Relaxed surfaces of Fe3CoGa (Cm)

Miller indices refer to the conventional cell with roughly a = 11.9 Å, b = 4.1 Å, c = 5.0 Å, beta = 98.6°. A slab's termination, or an adsorbate's site, needn't be the most stable one. Unless it was free, the lattice is the bulk crystal's, which may come from another functional.

A (100) slab (4 Co, 12 Fe and 4 Ga atoms, net moment 38.9 μB), relaxed in r2SCAN with the first 10 atoms held:
20
Lattice="4.1234 0 0 0 5.0169 0 0 0 24.5023" pbc="T T F"
Ga 0 0.534 5.848
Fe 0 3.031 5.953
Fe 2.062 1.582 6.924
Fe 2.062 4.053 6.918
Co 0 2.249 8.093
Fe 0 4.745 8.211
Fe 2.062 0.531 9.254
Fe 2.062 3.052 9.297
Ga 0 1.361 10.392
Co 0 3.808 10.403
Fe 2.062 2.047 11.611
Ga 2.062 4.524 11.58
Fe 0 2.895 12.708
Fe 0 0.379 12.866
Co 2.062 1.174 13.84
Fe 2.062 3.665 13.919
Fe 0 1.882 15.113
Fe 0 4.345 15.122
Co 2.062 2.887 16.024
Ga 2.062 0.379 16.195

A (100) slab with H added as an adsorbate (8 Co, 24 Fe, 8 Ga and 1 H atoms, net moment 77.3 μB), relaxed in r2SCAN with the first 20 atoms held:
41
Lattice="4.1234 5.0169 0 -4.1234 5.0169 0 0 0 24.5023" pbc="T T F"
Ga -2.062 5.396 5.804
Ga 2.062 5.396 5.804
Co -2.062 2.887 5.971
Co 2.062 2.887 5.971
Fe 0 1.893 6.891
Fe 0 4.361 6.894
Fe 0 6.91 6.891
Fe 0 9.378 6.894
Fe -2.062 3.674 8.072
Fe 2.062 3.674 8.072
Co -2.062 6.193 8.156
Co 2.062 6.193 8.156
Fe 0 0.412 9.179
Fe 0 5.429 9.179
Fe 0 2.915 9.29
Fe 0 7.932 9.29
Ga -2.062 4.515 10.403
Ga 2.062 4.515 10.403
Fe -2.062 7.069 10.363
Fe 2.062 7.069 10.363
Ga 0.003 1.35 11.595
Co -0.002 3.81 11.583
Ga -0.003 6.367 11.595
Co 0.002 8.827 11.583
Fe -2.062 3.058 12.71
Fe 2.062 3.055 12.717
Fe -2.062 5.574 12.775
Fe 2.062 5.564 12.753
Fe -0.001 4.751 13.793
Fe 0.001 9.768 13.793
Co -0.007 2.247 13.882
Co 0.007 7.264 13.882
Fe -2.062 4.053 15.101
Fe 2.062 4.063 15.088
Fe -2.062 6.577 15.129
Fe 2.062 6.607 15.085
Fe 0.011 2.993 16.022
Fe -0.011 8.01 16.022
Ga -0.031 0.497 16.166
Ga 0.031 5.513 16.166
H 2.062 2.863 16.352

A (100) slab with H added as an adsorbate (8 Co, 24 Fe, 8 Ga and 1 H atoms, net moment 78 μB), relaxed in r2SCAN with the first 20 atoms held:
41
Lattice="4.1234 5.0169 0 -4.1234 5.0169 0 0 0 24.5023" pbc="T T F"
Ga 0 0.534 5.848
Ga 0 5.551 5.848
Fe 0 3.031 5.953
Fe 0 8.048 5.953
Fe -2.062 4.053 6.918
Fe 2.062 4.053 6.918
Fe -2.062 6.599 6.924
Fe 2.062 6.599 6.924
Co 0 2.249 8.093
Co 0 7.266 8.093
Fe 0 4.745 8.211
Fe 0 9.762 8.211
Fe -2.062 3.052 9.297
Fe 2.062 3.052 9.297
Fe -2.062 5.548 9.254
Fe 2.062 5.548 9.254
Ga 0 1.361 10.392
Co 0 3.808 10.403
Ga 0 6.378 10.392
Co 0 8.824 10.403
Ga -2.061 4.527 11.582
Ga 2.061 4.528 11.575
Fe -2.062 7.066 11.616
Fe 2.062 7.065 11.618
Fe -0.001 2.898 12.723
Fe 0.001 7.913 12.711
Fe -0.001 0.386 12.872
Fe 0.002 5.399 12.873
Co -2.058 6.191 13.849
Fe -2.056 3.669 13.924
Fe 2.062 3.67 13.909
Co 2.056 6.193 13.852
Fe -0.009 1.857 15.15
Fe -0.009 6.88 15.139
Fe -0.002 9.344 15.129
Fe -0.003 4.319 15.218
Co -2.082 2.895 16.038
Co 2.043 2.902 16.021
Ga -2.089 5.411 16.194
Ga 2.093 5.407 16.195
H 0.248 3.046 16.442

A (100) slab with N added as an adsorbate (8 Co, 24 Fe, 8 Ga and 1 N atoms, net moment 77.1 μB), relaxed in r2SCAN with the first 20 atoms held:
41
Lattice="4.1234 5.0169 0 -4.1234 5.0169 0 0 0 24.5023" pbc="T T F"
Ga -2.062 5.396 5.804
Ga 2.062 5.396 5.804
Co -2.062 2.887 5.971
Co 2.062 2.887 5.971
Fe 0 1.893 6.891
Fe 0 4.361 6.894
Fe 0 6.91 6.891
Fe 0 9.378 6.894
Fe -2.062 3.674 8.072
Fe 2.062 3.674 8.072
Co -2.062 6.193 8.156
Co 2.062 6.193 8.156
Fe 0 0.412 9.179
Fe 0 5.429 9.179
Fe 0 2.915 9.29
Fe 0 7.932 9.29
Ga -2.062 4.515 10.403
Ga 2.062 4.515 10.403
Fe -2.062 7.069 10.363
Fe 2.062 7.069 10.363
Ga 0 1.369 11.608
Co 0.001 3.82 11.58
Ga -0.001 6.386 11.607
Co -0.002 8.836 11.58
Fe -2.062 3.06 12.694
Fe 2.061 3.063 12.723
Fe 2.062 5.563 12.746
Fe -2.062 5.566 12.764
Fe 0.034 4.76 13.787
Fe -0.034 9.776 13.787
Co 0.009 2.271 13.917
Co -0.009 7.288 13.916
Fe -2.062 4.155 14.964
Fe 2.061 6.534 15.044
Fe 2.061 4.028 15.136
Fe -2.061 6.629 15.08
Ga 0.015 0.501 16.139
Fe -0.178 3.004 16.146
Ga -0.014 5.516 16.142
Fe 0.177 8.019 16.144
N -2.062 2.908 16.336

A (100) slab (8 Co, 24 Fe and 8 Ga atoms, net moment 77.8 μB), relaxed in r2SCAN with the first 20 atoms held:
40
Lattice="4.1234 5.0169 0 -4.1234 5.0169 0 0 0 24.5023" pbc="T T F"
Ga -2.062 5.396 5.804
Ga 2.062 5.396 5.804
Co -2.062 2.887 5.971
Co 2.062 2.887 5.971
Fe 0 1.893 6.891
Fe 0 4.361 6.894
Fe 0 6.91 6.891
Fe 0 9.378 6.894
Fe -2.062 3.674 8.072
Fe 2.062 3.674 8.072
Co -2.062 6.193 8.156
Co 2.062 6.193 8.156
Fe 0 0.412 9.179
Fe 0 5.429 9.179
Fe 0 2.915 9.29
Fe 0 7.932 9.29
Ga -2.062 4.515 10.403
Ga 2.062 4.515 10.403
Fe -2.062 7.069 10.363
Fe 2.062 7.069 10.363
Ga 0 1.362 11.602
Co -0.001 3.815 11.582
Ga 0 6.378 11.602
Co 0.001 8.832 11.582
Fe -2.062 3.065 12.708
Fe 2.062 3.066 12.708
Fe -2.062 5.574 12.757
Fe 2.062 5.575 12.757
Fe 0 4.752 13.785
Fe 0 9.769 13.785
Co 0.001 2.257 13.904
Co 0 7.274 13.904
Fe -2.062 4.061 15.081
Fe 2.062 4.061 15.083
Fe -2.062 6.607 15.085
Fe 2.062 6.605 15.078
Fe 0 3.038 16.049
Fe -0.001 8.055 16.049
Ga -0.001 0.536 16.153
Ga 0.001 5.553 16.153
